Relaxed structures from a DFT study of F at the Σ9 (114)[1-10] symmetric tilt grain boundary in bcc W

They can include metastable forms and reference structures, such as a clean host or a free molecule. Learned potentials proposed many of the starting structures, and made any amorphous part.

A periodic cell (FW136), relaxed in r2SCAN with the first 16 atoms held:
137
Lattice="8.9633 0 0 0 9.507 0 0 0 26.0919" pbc="T T T"
W 3.361 2.418 0.053
W 7.843 2.418 0.053
W 1.12 7.172 0.053
W 5.602 7.172 0.053
W 1.12 4.507 0.353
W 5.602 4.507 0.353
W 3.361 9.26 0.353
W 7.843 9.26 0.353
W 1.12 1.887 1.449
W 5.602 1.887 1.449
W 3.361 6.64 1.449
W 7.843 6.64 1.449
W 1.12 1.801 24.786
W 5.602 1.801 24.786
W 3.361 6.554 24.786
W 7.843 6.554 24.786
W 3.361 4.04 2.113
W 7.842 4.042 2.111
W 1.119 8.795 2.115
W 5.601 8.795 2.113
W 3.359 1.346 2.858
W 7.841 1.347 2.861
W 1.119 6.099 2.855
W 5.6 6.099 2.856
W 1.119 3.477 3.6
W 5.599 3.478 3.597
W 3.359 8.232 3.598
W 7.841 8.232 3.598
W 1.117 0.816 4.36
W 5.599 0.816 4.358
W 3.358 5.57 4.358
W 7.841 5.57 4.359
W 3.357 2.939 5.084
W 7.84 2.94 5.082
W 1.118 7.694 5.086
W 5.599 7.694 5.082
W 3.357 0.301 5.836
W 7.841 0.299 5.834
W 1.117 5.055 5.831
W 5.6 5.053 5.83
W 1.114 2.412 6.59
W 5.601 2.412 6.583
W 3.356 7.166 6.581
W 7.841 7.168 6.582
W 3.355 4.519 7.325
W 7.842 4.522 7.331
W 1.116 9.279 7.334
W 5.597 9.275 7.326
W 3.355 1.89 8.068
W 7.841 1.892 8.06
W 1.117 6.646 8.066
W 5.598 6.642 8.058
W 1.121 4.01 8.804
W 5.594 4.01 8.799
W 3.357 8.762 8.808
W 7.833 8.758 8.804
W 1.115 1.349 9.598
W 5.584 1.351 9.566
W 3.358 6.098 9.558
W 7.837 6.088 9.552
W 3.359 3.487 10.331
W 7.838 3.487 10.331
W 1.112 8.22 10.337
W 5.607 8.227 10.319
W 3.383 0.779 10.968
W 7.786 0.797 10.995
W 1.124 5.533 11.013
W 5.6 5.527 10.996
W 1.125 2.999 11.736
W 5.593 2.971 11.725
W 3.386 7.628 11.697
W 7.82 7.659 11.723
W 0.381 0.181 13.117
F 2.501 0.403 13.107
W 3.439 2.389 13.112
W 7.861 2.396 13.108
W 1.143 7.083 13.098
W 5.6 7.08 13.089
W 5.815 0.225 13.332
W 3.37 4.985 13.415
W 7.85 5.069 13.456
W 1.135 2.921 14.522
W 5.604 2.897 14.506
W 3.389 7.598 14.506
W 7.837 7.612 14.516
W 3.395 0.736 15.238
W 7.813 0.753 15.235
W 1.125 5.475 15.184
W 5.609 5.479 15.194
W 3.369 3.416 15.932
W 7.848 3.422 15.932
W 1.13 8.177 15.901
W 5.615 8.167 15.919
W 1.125 1.286 16.658
W 5.598 1.282 16.668
W 3.367 6.041 16.662
W 7.847 6.031 16.68
W 1.129 3.945 17.437
W 5.604 3.941 17.432
W 3.366 8.696 17.424
W 7.845 8.686 17.44
W 3.365 1.819 18.163
W 7.852 1.823 18.174
W 1.128 6.574 18.153
W 5.604 6.571 18.16
W 3.364 4.456 18.91
W 7.849 4.458 18.907
W 1.126 9.21 18.9
W 5.605 9.208 18.905
W 1.121 2.342 19.654
W 5.608 2.342 19.656
W 3.363 7.095 19.656
W 7.846 7.097 19.658
W 3.365 0.232 20.403
W 7.846 0.231 20.407
W 1.122 4.987 20.403
W 5.605 4.985 20.402
W 3.363 2.864 21.138
W 7.844 2.864 21.143
W 1.124 7.616 21.137
W 5.604 7.615 21.139
W 1.123 0.74 21.875
W 5.604 0.739 21.875
W 3.364 5.495 21.876
W 7.846 5.494 21.876
W 1.123 3.402 22.642
W 5.603 3.402 22.643
W 3.362 8.155 22.641
W 7.845 8.155 22.641
W 3.361 1.265 23.407
W 7.843 1.266 23.405
W 1.122 6.02 23.403
W 5.602 6.02 23.403
W 3.363 3.977 24.077
W 7.845 3.978 24.079
W 1.121 8.729 24.075
W 5.604 8.73 24.076

A periodic cell (FW136), relaxed in r2SCAN with the first 16 atoms held:
137
Lattice="8.9633 0 0 0 9.507 0 0 0 26.0919" pbc="T T T"
W 3.361 2.418 0.053
W 7.843 2.418 0.053
W 1.12 7.172 0.053
W 5.602 7.172 0.053
W 1.12 4.507 0.353
W 5.602 4.507 0.353
W 3.361 9.26 0.353
W 7.843 9.26 0.353
W 1.12 1.887 1.449
W 5.602 1.887 1.449
W 3.361 6.64 1.449
W 7.843 6.64 1.449
W 1.12 1.801 24.786
W 5.602 1.801 24.786
W 3.361 6.554 24.786
W 7.843 6.554 24.786
W 3.355 4.042 2.11
W 7.837 4.043 2.108
W 1.114 8.797 2.109
W 5.597 8.797 2.109
W 3.354 1.349 2.855
W 7.836 1.349 2.856
W 1.113 6.102 2.856
W 5.596 6.101 2.854
W 1.111 3.482 3.595
W 5.592 3.481 3.594
W 3.351 8.236 3.593
W 7.833 8.237 3.592
W 1.109 0.821 4.355
W 5.59 0.821 4.354
W 3.35 5.575 4.354
W 7.83 5.576 4.353
W 3.349 2.945 5.08
W 7.829 2.944 5.077
W 1.108 7.7 5.077
W 5.587 7.701 5.076
W 3.346 0.308 5.829
W 7.827 0.306 5.825
W 1.107 5.059 5.827
W 5.585 5.061 5.825
W 1.105 2.42 6.578
W 5.585 2.42 6.579
W 3.341 7.176 6.573
W 7.827 7.175 6.569
W 3.342 4.529 7.321
W 7.824 4.531 7.313
W 1.1 9.285 7.326
W 5.583 9.281 7.32
W 5.577 6.659 8.042
W 3.34 1.899 8.062
W 7.827 1.898 8.056
W 1.096 6.655 8.051
W 1.098 4.015 8.802
W 5.586 4.021 8.797
W 3.338 8.775 8.8
W 7.822 8.777 8.802
W 3.314 6.117 9.549
W 7.831 6.131 9.523
W 1.109 1.346 9.569
W 5.578 1.347 9.563
W 7.876 3.442 10.27
W 3.345 3.483 10.336
W 1.097 8.242 10.334
W 5.578 8.248 10.329
W 5.499 5.636 10.929
W 3.332 0.771 11.006
W 7.832 0.769 11.011
W 1.096 5.536 11.001
W 5.529 2.847 11.702
W 1.121 2.946 11.741
W 3.337 7.707 11.727
W 7.825 7.694 11.734
F 6.892 4.487 12.018
W 3.364 2.321 13.104
W 1.132 7.1 13.093
W 5.582 7.118 13.111
W 7.874 2.264 13.158
W 1.136 0.237 13.431
W 5.618 0.234 13.444
W 3.402 4.987 13.434
W 7.972 5.001 13.787
W 5.622 2.849 14.52
W 1.16 2.85 14.529
W 3.381 7.625 14.503
W 7.861 7.62 14.519
W 3.385 0.707 15.189
W 7.863 0.712 15.192
W 1.178 5.477 15.212
W 5.622 5.47 15.193
W 3.389 3.403 15.93
W 1.145 8.162 15.933
W 5.627 8.158 15.939
W 7.876 3.406 15.958
W 1.146 1.272 16.68
W 5.625 1.272 16.676
W 3.395 6.031 16.681
W 7.871 6.039 16.714
W 1.15 3.929 17.45
W 5.624 3.93 17.441
W 3.385 8.685 17.433
W 7.863 8.68 17.447
W 3.381 1.807 18.163
W 7.862 1.801 18.167
W 1.148 6.562 18.168
W 5.62 6.56 18.167
W 3.383 4.446 18.914
W 7.862 4.448 18.919
W 1.139 9.2 18.911
W 5.619 9.201 18.912
W 1.138 2.334 19.668
W 5.618 2.334 19.666
W 3.378 7.09 19.666
W 7.859 7.093 19.674
W 3.375 0.225 20.409
W 7.857 0.227 20.411
W 1.136 4.979 20.411
W 5.618 4.979 20.41
W 3.374 2.857 21.143
W 7.855 2.856 21.146
W 1.133 7.611 21.144
W 5.615 7.611 21.144
W 1.132 0.735 21.88
W 5.613 0.736 21.88
W 3.372 5.49 21.88
W 7.854 5.489 21.883
W 1.129 3.398 22.648
W 5.611 3.399 22.648
W 3.37 8.153 22.648
W 7.851 8.152 22.649
W 3.367 1.263 23.407
W 7.848 1.262 23.409
W 1.126 6.017 23.408
W 5.607 6.017 23.408
W 3.367 3.976 24.079
W 7.848 3.975 24.078
W 1.126 8.729 24.08
W 5.607 8.729 24.079

A periodic cell (FW136), relaxed in r2SCAN with the first 16 atoms held:
137
Lattice="8.9633 0 0 0 9.507 0 0 0 26.0919" pbc="T T T"
W 3.361 2.418 0.053
W 7.843 2.418 0.053
W 1.12 7.172 0.053
W 5.602 7.172 0.053
W 1.12 4.507 0.353
W 5.602 4.507 0.353
W 3.361 9.26 0.353
W 7.843 9.26 0.353
W 1.12 1.887 1.449
W 5.602 1.887 1.449
W 3.361 6.64 1.449
W 7.843 6.64 1.449
W 1.12 1.801 24.786
W 5.602 1.801 24.786
W 3.361 6.554 24.786
W 7.843 6.554 24.786
W 3.357 4.042 2.111
W 7.838 4.041 2.112
W 1.117 8.793 2.113
W 5.596 8.793 2.111
W 3.356 1.346 2.854
W 7.837 1.344 2.851
W 1.114 6.1 2.858
W 5.596 6.101 2.859
W 1.113 3.478 3.595
W 5.595 3.479 3.594
W 3.353 8.232 3.593
W 7.836 8.231 3.594
W 1.111 0.816 4.356
W 5.593 0.815 4.356
W 3.352 5.57 4.355
W 7.833 5.569 4.353
W 3.35 2.94 5.081
W 7.833 2.94 5.079
W 1.108 7.691 5.083
W 5.592 7.691 5.082
W 3.349 0.299 5.826
W 7.831 0.301 5.823
W 1.107 5.055 5.832
W 5.589 5.054 5.831
W 1.106 2.411 6.575
W 5.588 2.411 6.573
W 3.348 7.165 6.579
W 7.829 7.17 6.572
W 3.342 4.52 7.32
W 7.826 4.524 7.32
W 1.105 9.272 7.329
W 5.587 9.271 7.328
W 3.345 1.887 8.057
W 7.828 1.883 8.055
W 1.107 6.638 8.07
W 5.577 6.639 8.068
W 1.102 4.006 8.801
W 5.575 4.005 8.793
W 3.344 8.762 8.798
W 7.827 8.753 8.794
W 5.58 1.34 9.546
W 7.818 6.115 9.542
W 1.105 1.341 9.551
W 3.332 6.104 9.564
W 3.337 3.476 10.317
W 7.815 3.462 10.284
W 1.1 8.238 10.334
W 5.582 8.241 10.335
W 3.348 0.761 10.995
W 7.822 0.782 11.007
W 1.11 5.52 11.032
W 5.547 5.533 11.013
W 1.107 2.889 11.707
W 5.558 2.905 11.702
W 3.347 7.703 11.727
W 7.83 7.71 11.742
W 7.726 5.066 12.448
W 7.798 2.284 13.041
W 3.365 2.32 13.08
W 1.148 7.105 13.113
W 5.582 7.102 13.128
W 3.368 4.983 13.292
W 5.644 0.241 13.41
W 1.108 0.245 13.457
F 8.777 4.408 14.195
W 1.193 2.798 14.524
W 5.603 2.892 14.492
W 3.388 7.646 14.503
W 7.863 7.586 14.518
W 3.394 0.716 15.184
W 7.859 0.703 15.173
W 5.626 5.482 15.207
W 1.208 5.572 15.28
W 3.38 3.411 15.913
W 1.146 8.169 15.933
W 5.628 8.165 15.932
W 7.809 3.397 15.972
W 1.143 1.282 16.664
W 5.618 1.278 16.659
W 3.404 6.041 16.673
W 7.852 6.056 16.731
W 1.137 3.947 17.441
W 5.624 3.941 17.438
W 3.385 8.701 17.43
W 7.862 8.7 17.432
W 3.383 1.82 18.156
W 7.859 1.82 18.161
W 1.144 6.582 18.186
W 5.624 6.579 18.177
W 3.378 4.456 18.907
W 7.86 4.455 18.922
W 1.14 9.211 18.915
W 5.621 9.214 18.912
W 1.137 2.345 19.659
W 5.616 2.343 19.66
W 3.38 7.099 19.664
W 7.859 7.101 19.673
W 3.376 0.234 20.404
W 7.858 0.232 20.407
W 1.136 4.987 20.413
W 5.614 4.986 20.412
W 3.373 2.863 21.141
W 7.855 2.861 21.145
W 1.136 7.621 21.147
W 5.613 7.62 21.145
W 1.133 0.742 21.88
W 5.614 0.741 21.879
W 3.372 5.494 21.878
W 7.855 5.496 21.881
W 1.129 3.402 22.645
W 5.609 3.403 22.645
W 3.37 8.157 22.646
W 7.852 8.159 22.65
W 3.367 1.267 23.404
W 7.848 1.268 23.402
W 1.126 6.018 23.41
W 5.606 6.02 23.409
W 3.367 3.976 24.078
W 7.848 3.976 24.079
W 1.125 8.732 24.081
W 5.608 8.732 24.08

A periodic cell (FW136), relaxed in r2SCAN with the first 16 atoms held:
137
Lattice="8.9633 0 0 0 9.507 0 0 0 26.0919" pbc="T T T"
W 3.361 2.418 0.053
W 7.843 2.418 0.053
W 1.12 7.172 0.053
W 5.602 7.172 0.053
W 1.12 4.507 0.353
W 5.602 4.507 0.353
W 3.361 9.26 0.353
W 7.843 9.26 0.353
W 1.12 1.887 1.449
W 5.602 1.887 1.449
W 3.361 6.64 1.449
W 7.843 6.64 1.449
W 1.12 1.801 24.786
W 5.602 1.801 24.786
W 3.361 6.554 24.786
W 7.843 6.554 24.786
W 3.354 4.042 2.107
W 7.836 4.043 2.108
W 1.113 8.797 2.108
W 5.595 8.797 2.107
W 3.352 1.348 2.854
W 7.834 1.348 2.853
W 1.112 6.102 2.854
W 5.593 6.101 2.852
W 1.108 3.481 3.592
W 5.59 3.481 3.59
W 3.349 8.236 3.591
W 7.831 8.236 3.59
W 1.106 0.82 4.355
W 5.588 0.819 4.353
W 3.346 5.573 4.351
W 7.828 5.575 4.351
W 3.343 2.943 5.073
W 7.827 2.944 5.074
W 1.104 7.701 5.075
W 5.585 7.699 5.073
W 3.342 0.305 5.826
W 7.825 0.306 5.823
W 1.1 5.061 5.821
W 5.58 5.058 5.818
W 1.099 2.419 6.578
W 5.582 2.413 6.567
W 3.336 7.175 6.57
W 7.819 7.176 6.566
W 3.328 4.523 7.311
W 7.82 4.529 7.309
W 1.096 9.284 7.325
W 5.58 9.278 7.319
W 1.088 6.656 8.047
W 5.567 6.651 8.037
W 3.335 1.895 8.053
W 7.82 1.899 8.055
W 1.091 4.019 8.798
W 5.566 4.004 8.764
W 3.334 8.774 8.798
W 7.816 8.776 8.789
W 3.293 6.114 9.534
W 7.824 6.122 9.52
W 5.57 1.344 9.554
W 1.099 1.356 9.567
W 3.313 3.475 10.323
W 7.807 3.474 10.306
W 5.591 8.234 10.324
W 1.097 8.254 10.338
W 5.462 5.504 10.858
W 3.335 0.782 11.004
W 7.825 0.782 10.997
W 1.08 5.548 10.997
W 5.558 2.893 11.696
W 1.09 2.957 11.733
W 3.35 7.702 11.724
W 7.87 7.772 11.721
F 6.835 5.597 12.375
W 3.361 2.337 13.097
W 7.825 2.331 13.098
W 1.126 7.107 13.106
W 5.552 7.14 13.109
W 3.403 4.995 13.449
W 1.154 0.246 13.471
W 5.611 0.235 13.454
W 8.096 4.865 13.804
W 1.17 2.835 14.528
W 5.623 2.885 14.497
W 3.391 7.633 14.51
W 7.884 7.65 14.538
W 3.396 0.72 15.191
W 7.868 0.72 15.186
W 1.206 5.477 15.231
W 5.629 5.485 15.237
W 3.401 3.406 15.935
W 1.155 8.168 15.946
W 5.637 8.168 15.937
W 7.886 3.393 15.968
W 1.151 1.272 16.687
W 5.634 1.278 16.676
W 3.407 6.035 16.692
W 7.881 6.037 16.715
W 5.631 3.93 17.448
W 3.392 8.689 17.438
W 7.872 8.683 17.447
W 1.164 3.925 17.457
W 3.392 1.808 18.166
W 7.868 1.8 18.177
W 1.155 6.564 18.177
W 5.633 6.567 18.177
W 3.393 4.449 18.921
W 7.869 4.446 18.922
W 1.147 9.202 18.917
W 5.626 9.203 18.914
W 1.144 2.335 19.672
W 5.623 2.336 19.671
W 3.384 7.093 19.671
W 7.868 7.095 19.678
W 3.382 0.227 20.412
W 7.863 0.228 20.413
W 1.142 4.981 20.415
W 5.623 4.981 20.414
W 3.379 2.858 21.147
W 7.86 2.858 21.15
W 1.139 7.613 21.15
W 5.621 7.614 21.15
W 1.136 0.736 21.884
W 5.617 0.738 21.882
W 3.377 5.491 21.883
W 7.86 5.49 21.886
W 1.133 3.399 22.65
W 5.614 3.4 22.65
W 3.373 8.155 22.65
W 7.854 8.154 22.652
W 3.37 1.264 23.41
W 7.85 1.262 23.41
W 1.128 6.018 23.409
W 5.61 6.017 23.41
W 3.368 3.976 24.08
W 7.85 3.976 24.081
W 1.128 8.73 24.084
W 5.609 8.73 24.083

A periodic cell (FW136), relaxed in r2SCAN with the first 16 atoms held:
137
Lattice="8.9633 0 0 0 9.507 0 0 0 26.0919" pbc="T T T"
W 3.361 2.418 0.053
W 7.843 2.418 0.053
W 1.12 7.172 0.053
W 5.602 7.172 0.053
W 1.12 4.507 0.353
W 5.602 4.507 0.353
W 3.361 9.26 0.353
W 7.843 9.26 0.353
W 1.12 1.887 1.449
W 5.602 1.887 1.449
W 3.361 6.64 1.449
W 7.843 6.64 1.449
W 1.12 1.801 24.786
W 5.602 1.801 24.786
W 3.361 6.554 24.786
W 7.843 6.554 24.786
W 3.354 4.044 2.108
W 7.836 4.043 2.107
W 1.113 8.797 2.108
W 5.595 8.796 2.107
W 3.352 1.348 2.854
W 7.834 1.348 2.852
W 1.112 6.102 2.853
W 5.593 6.102 2.854
W 1.108 3.483 3.59
W 5.59 3.482 3.591
W 3.349 8.235 3.592
W 7.831 8.235 3.59
W 1.105 0.822 4.351
W 5.586 0.82 4.351
W 3.347 5.574 4.355
W 7.828 5.573 4.353
W 3.345 2.948 5.075
W 7.825 2.946 5.073
W 1.104 7.697 5.074
W 5.583 7.697 5.073
W 3.34 0.308 5.821
W 7.82 0.305 5.818
W 1.102 5.06 5.823
W 5.583 5.059 5.826
W 1.097 2.422 6.566
W 5.577 2.422 6.57
W 3.339 7.173 6.578
W 7.822 7.167 6.568
W 3.336 4.531 7.325
W 7.82 4.525 7.319
W 1.097 9.282 7.309
W 5.568 9.277 7.311
W 3.328 1.903 8.047
W 7.808 1.898 8.037
W 5.575 6.648 8.053
W 1.097 6.653 8.055
W 1.093 4.023 8.79
W 5.575 4.02 8.799
W 3.331 8.773 8.798
W 7.806 8.758 8.764
W 1.101 1.368 9.52
W 5.534 1.36 9.534
W 3.34 6.11 9.567
W 7.811 6.097 9.555
W 3.337 3.501 10.338
W 7.831 3.481 10.324
W 1.083 8.228 10.307
W 5.553 8.229 10.323
W 7.701 0.749 10.857
W 3.321 0.795 10.997
W 1.103 5.536 10.998
W 5.576 5.536 11.005
W 5.59 2.949 11.724
W 1.148 3.02 11.72
W 7.798 7.647 11.697
W 3.331 7.711 11.733
F 0.116 0.847 12.372
W 3.366 2.354 13.106
W 7.793 2.388 13.108
W 1.103 7.086 13.098
W 5.601 7.091 13.098
W 5.645 0.242 13.449
W 3.395 5 13.471
W 7.852 4.989 13.454
W 1.373 0.113 13.804
W 1.162 2.896 14.539
W 5.631 2.879 14.509
W 3.411 7.589 14.528
W 7.864 7.639 14.497
W 3.446 0.724 15.231
W 7.87 0.731 15.236
W 1.146 5.473 15.185
W 5.637 5.473 15.19
W 3.396 3.415 15.946
W 7.877 3.415 15.937
W 5.642 8.16 15.934
W 1.164 8.147 15.968
W 1.158 1.284 16.715
W 5.647 1.282 16.692
W 3.392 6.026 16.686
W 7.875 6.032 16.676
W 1.149 3.93 17.447
W 5.633 3.935 17.437
W 7.871 8.684 17.448
W 3.404 8.678 17.457
W 3.396 1.811 18.177
W 7.874 1.814 18.176
W 1.145 6.554 18.177
W 5.632 6.562 18.166
W 3.388 4.449 18.917
W 7.867 4.449 18.914
W 1.146 9.2 18.922
W 5.633 9.203 18.921
W 1.145 2.341 19.678
W 5.625 2.339 19.67
W 3.385 7.088 19.672
W 7.864 7.089 19.671
W 3.382 0.227 20.415
W 7.864 0.228 20.414
W 1.141 4.982 20.413
W 5.622 4.981 20.412
W 3.379 2.86 21.15
W 7.862 2.861 21.15
W 1.137 7.612 21.15
W 5.619 7.612 21.147
W 1.137 0.736 21.885
W 5.617 0.738 21.883
W 3.377 5.49 21.883
W 7.858 5.491 21.882
W 5.614 3.401 22.65
W 1.131 3.401 22.652
W 3.373 8.153 22.65
W 7.855 8.154 22.65
W 3.368 1.265 23.409
W 7.85 1.264 23.41
W 1.127 6.015 23.409
W 5.61 6.018 23.41
W 3.369 3.977 24.084
W 7.85 3.976 24.083
W 1.127 8.729 24.081
W 5.609 8.73 24.08

A periodic cell (FW135), relaxed in r2SCAN with the first 16 atoms held:
136
Lattice="8.9633 0 0 0 9.507 0 0 0 26.0919" pbc="T T T"
W 3.361 2.418 0.053
W 7.843 2.418 0.053
W 1.12 7.172 0.053
W 5.602 7.172 0.053
W 1.12 4.507 0.353
W 5.602 4.507 0.353
W 3.361 9.26 0.353
W 7.843 9.26 0.353
W 1.12 1.887 1.449
W 5.602 1.887 1.449
W 3.361 6.64 1.449
W 7.843 6.64 1.449
W 1.12 1.801 24.786
W 5.602 1.801 24.786
W 3.361 6.554 24.786
W 7.843 6.554 24.786
W 3.36 4.042 2.123
W 7.842 4.04 2.125
W 1.12 8.797 2.121
W 5.601 8.797 2.12
W 3.359 1.355 2.87
W 7.841 1.352 2.871
W 1.119 6.106 2.863
W 5.601 6.106 2.863
W 1.117 3.486 3.608
W 5.603 3.486 3.608
W 3.36 8.239 3.61
W 7.841 8.24 3.607
W 1.119 0.829 4.366
W 5.601 0.828 4.365
W 3.36 5.581 4.369
W 7.842 5.58 4.371
W 7.841 2.949 5.105
W 3.36 2.951 5.109
W 1.119 7.709 5.098
W 5.6 7.709 5.098
W 1.121 5.069 5.841
W 5.599 5.07 5.841
W 3.36 0.316 5.851
W 7.841 0.316 5.857
W 1.126 2.432 6.598
W 5.594 2.431 6.597
W 3.36 7.188 6.604
W 7.842 7.181 6.593
W 7.841 4.533 7.346
W 1.125 9.303 7.342
W 5.595 9.303 7.342
W 3.36 4.541 7.351
W 3.36 1.903 8.114
W 7.841 1.902 8.109
W 1.117 6.658 8.072
W 5.602 6.658 8.072
W 1.125 4.028 8.817
W 5.595 4.027 8.818
W 3.36 8.788 8.836
W 7.841 8.776 8.823
W 1.138 1.372 9.598
W 5.579 1.372 9.599
W 3.36 6.126 9.6
W 7.841 6.117 9.578
W 1.092 8.245 10.293
W 5.627 8.245 10.293
W 3.359 3.493 10.375
W 7.841 3.521 10.353
W 7.841 0.794 11.026
W 1.139 5.566 11.015
W 5.58 5.565 11.016
W 1.094 3.002 11.718
W 5.624 3.001 11.719
W 7.842 7.707 11.749
W 3.36 7.827 11.721
F 3.344 0.397 11.796
W 3.36 2.152 12.983
W 7.842 2.367 13.092
W 1.153 7.131 13.071
W 5.568 7.132 13.072
W 3.361 4.913 13.332
W 7.844 5.021 13.496
W 0.988 0.247 13.554
W 5.734 0.248 13.551
W 1.158 2.831 14.464
W 5.565 2.831 14.465
W 3.361 7.615 14.478
W 7.842 7.581 14.5
W 1.136 5.451 15.125
W 5.588 5.45 15.125
W 3.362 0.698 15.186
W 7.845 0.708 15.174
W 3.362 3.385 15.877
W 7.844 3.402 15.889
W 1.125 8.143 15.915
W 5.6 8.142 15.915
W 3.362 6.012 16.638
W 1.125 1.271 16.662
W 5.6 1.27 16.662
W 7.844 6.012 16.651
W 1.125 3.92 17.395
W 5.598 3.92 17.395
W 3.362 8.673 17.412
W 7.843 8.669 17.418
W 3.362 1.8 18.138
W 7.843 1.801 18.137
W 1.125 6.547 18.131
W 5.599 6.546 18.132
W 3.361 4.437 18.878
W 7.843 4.439 18.88
W 1.121 9.192 18.891
W 5.601 9.192 18.891
W 1.119 2.331 19.643
W 5.603 2.332 19.643
W 3.361 7.078 19.643
W 7.842 7.079 19.643
W 3.361 0.218 20.389
W 7.842 0.219 20.39
W 1.119 4.971 20.385
W 5.603 4.97 20.385
W 3.361 2.853 21.123
W 7.843 2.851 21.124
W 1.119 7.603 21.124
W 5.603 7.603 21.124
W 1.12 0.732 21.866
W 5.603 0.731 21.866
W 3.361 5.485 21.862
W 7.843 5.483 21.863
W 1.12 3.395 22.632
W 5.602 3.395 22.632
W 3.361 8.148 22.633
W 7.843 8.147 22.633
W 3.361 1.262 23.397
W 7.843 1.261 23.397
W 1.121 6.014 23.397
W 5.601 6.014 23.397
W 3.362 3.972 24.067
W 7.843 3.973 24.069
W 1.121 8.725 24.068
W 5.602 8.725 24.068

A slab (FW136), relaxed in r2SCAN with the first 16 atoms held:
137
Lattice="8.9633 0 0 0 9.507 0 0 0 37.62" pbc="T T F"
W 1.118 1.803 18.178
W 5.6 1.803 18.178
W 3.359 6.556 18.178
W 7.84 6.556 18.178
W 3.359 2.422 19.539
W 7.84 2.422 19.539
W 1.118 7.175 19.539
W 5.6 7.175 19.539
W 1.118 4.515 19.801
W 5.6 4.515 19.801
W 3.359 9.269 19.801
W 7.84 9.269 19.801
W 1.118 1.886 20.932
W 5.6 1.886 20.932
W 3.359 6.64 20.932
W 7.84 6.64 20.932
W 3.348 2.369 6.504
W 7.83 2.369 6.504
W 1.107 7.123 6.504
W 5.589 7.123 6.504
W 1.11 0.129 7.158
W 5.592 0.129 7.158
W 3.351 4.883 7.158
W 7.832 4.882 7.158
W 1.111 2.859 7.775
W 5.593 2.859 7.775
W 3.352 7.612 7.775
W 7.834 7.612 7.775
W 3.352 0.755 8.51
W 7.834 0.755 8.51
W 1.111 5.509 8.51
W 5.593 5.509 8.51
W 3.353 3.425 9.322
W 7.835 3.425 9.322
W 1.113 8.179 9.322
W 5.594 8.179 9.322
W 1.112 1.301 10.056
W 5.593 1.301 10.056
W 3.353 6.055 10.056
W 7.834 6.055 10.056
W 1.113 3.928 10.798
W 5.594 3.928 10.798
W 3.353 8.682 10.798
W 7.835 8.682 10.798
W 3.353 1.805 11.534
W 7.835 1.805 11.534
W 1.112 6.559 11.534
W 5.594 6.559 11.534
W 3.354 4.453 12.29
W 7.836 4.453 12.29
W 1.113 9.206 12.29
W 5.595 9.206 12.29
W 1.114 2.345 13.044
W 5.596 2.345 13.044
W 3.355 7.098 13.044
W 7.837 7.098 13.044
W 3.356 0.23 13.773
W 7.838 0.23 13.773
W 1.115 4.983 13.773
W 5.597 4.983 13.773
W 3.355 2.863 14.521
W 7.837 2.863 14.521
W 1.115 7.617 14.521
W 5.596 7.617 14.521
W 1.115 0.738 15.262
W 5.596 0.738 15.262
W 3.355 5.491 15.262
W 7.837 5.491 15.262
W 1.115 3.401 16.029
W 5.597 3.401 16.029
W 3.356 8.154 16.029
W 7.837 8.154 16.029
W 3.356 1.265 16.786
W 7.838 1.265 16.787
W 1.115 6.019 16.786
W 5.597 6.018 16.786
W 3.358 3.977 17.466
W 7.84 3.977 17.466
W 1.117 8.73 17.467
W 5.599 8.731 17.467
W 3.359 4.045 21.599
W 7.841 4.044 21.601
W 1.118 8.798 21.601
W 5.6 8.798 21.601
W 7.84 1.349 22.343
W 3.358 1.351 22.345
W 1.118 6.103 22.343
W 5.598 6.103 22.343
W 1.117 3.485 23.084
W 5.599 3.485 23.084
W 3.358 8.24 23.084
W 7.84 8.238 23.083
W 7.84 5.578 23.849
W 1.117 0.824 23.851
W 5.6 0.824 23.851
W 3.359 5.579 23.851
W 3.358 2.947 24.573
W 7.84 2.947 24.574
W 1.118 7.702 24.575
W 5.599 7.702 24.574
W 3.358 0.31 25.323
W 7.839 0.308 25.319
W 1.118 5.06 25.319
W 5.597 5.06 25.319
W 1.117 2.42 26.073
W 5.597 2.42 26.073
W 3.357 7.176 26.069
W 7.839 7.174 26.073
W 3.357 4.543 26.823
W 7.839 4.539 26.821
W 1.122 9.292 26.826
W 5.593 9.292 26.825
W 3.357 1.914 27.567
W 7.839 1.909 27.554
W 1.117 6.667 27.555
W 5.596 6.667 27.555
W 1.112 4.034 28.292
W 5.603 4.034 28.292
W 3.357 8.789 28.3
W 7.839 8.794 28.286
W 1.125 1.363 29.11
W 5.588 1.363 29.109
W 3.356 6.091 29.076
W 7.838 6.12 29.102
W 3.357 3.457 29.849
W 7.839 3.462 29.836
W 1.123 8.208 29.83
W 5.59 8.208 29.829
W 1.155 5.492 30.448
W 5.556 5.492 30.448
W 7.836 0.727 30.455
W 3.354 0.81 30.492
W 1.095 2.993 31.117
W 5.616 2.994 31.117
W 7.835 7.729 31.098
W 3.355 7.813 31.145
F 3.356 9.395 32.466
